Relaxed structures: ZrTi2PdO

One point defect at a time was put into ZrTi2PdO: Zr-on-Ti antisite; Zr-on-Pd antisite. The perfect cell has 30 atoms. Its lattice was held, and the atoms relaxed.

A neutral Zr-on-Ti antisite in ZrTi2PdO (I4/mcm), 30-atom cell, relaxed in r2SCAN:
{"group": "Fmm2", "cell": {"a": 7.956, "b": 27.795, "c": 7.956}, "sites": [["O", "8d", 0.2404, 0, 0.7466], ["O", "16e", 0.2499, 0.1673, 0.7505], ["Pd", "8c", 0, 0.0843, 0.0041], ["Pd", "8c", 0, 0.0863, 0.4992], ["Pd", "8c", 0, 0.2499, 0.001], ["Ti", "4a", 0, 0, 0.6797], ["Ti", "8c", 0, 0.1667, 0.1861], ["Ti", "8c", 0, 0.1674, 0.8153], ["Ti", "8d", 0.1784, 0, 0.9984], ["Ti", "16e", 0.1862, 0.1676, 0.5003], ["Zr", "4a", 0, 0, 0.3178], ["Zr", "8b", 0.25, 0.25, 0.2502], ["Zr", "16e", 0.2433, 0.0844, 0.7494]]}

A neutral Zr-on-Ti antisite in ZrTi2PdO (I4/mcm), 30-atom cell, relaxed in PBEsol:
{"group": "Fmm2", "cell": {"a": 7.929, "b": 27.337, "c": 7.929}, "sites": [["O", "8d", 0.24, 0, 0.7459], ["O", "16e", 0.2499, 0.1672, 0.7508], ["Pd", "8c", 0, 0.0845, 0.0039], ["Pd", "8c", 0, 0.0866, 0.4991], ["Pd", "8c", 0, 0.2499, 0.0015], ["Ti", "4a", 0, 0, 0.681], ["Ti", "8c", 0, 0.1666, 0.1911], ["Ti", "8c", 0, 0.1674, 0.8108], ["Ti", "8d", 0.1827, 0, 0.9979], ["Ti", "16e", 0.191, 0.1676, 0.5007], ["Zr", "4a", 0, 0, 0.3129], ["Zr", "8b", 0.25, 0.25, 0.2508], ["Zr", "16e", 0.2434, 0.0842, 0.7495]]}

A neutral Zr-on-Pd antisite in ZrTi2PdO (I4/mcm), 30-atom cell, relaxed in r2SCAN:
{"group": "I-42m", "cell": {"a": 5.625, "c": 27.795}, "sites": [["O", "4d", 0, 0.5, 0.25], ["O", "8h", 0, 0.5, 0.0845], ["Pd", "2a", 0, 0, 0], ["Pd", "4e", 0, 0, 0.1671], ["Pd", "4e", 0, 0, 0.3332], ["Ti", "8i", 0.1834, 0.1834, 0.7501], ["Ti", "8i", 0.1894, 0.1894, 0.085], ["Ti", "8i", 0.1915, 0.1915, 0.4153], ["Zr", "2b", 0, 0, 0.5], ["Zr", "4c", 0, 0.5, 0], ["Zr", "8h", 0, 0.5, 0.1675]]}

A neutral Zr-on-Pd antisite in ZrTi2PdO (I4/mcm), 30-atom cell, relaxed in PBEsol:
{"group": "I-42m", "cell": {"a": 5.606, "c": 27.337}, "sites": [["O", "4d", 0, 0.5, 0.25], ["O", "8h", 0, 0.5, 0.0842], ["Pd", "2b", 0, 0, 0.5], ["Pd", "4e", 0, 0, 0.1669], ["Pd", "4e", 0, 0, 0.3327], ["Ti", "8i", 0.188, 0.188, 0.2501], ["Ti", "8i", 0.1934, 0.1934, 0.5849], ["Ti", "8i", 0.1951, 0.1951, 0.9152], ["Zr", "2a", 0, 0, 0], ["Zr", "4c", 0, 0.5, 0], ["Zr", "8h", 0, 0.5, 0.1674]]}
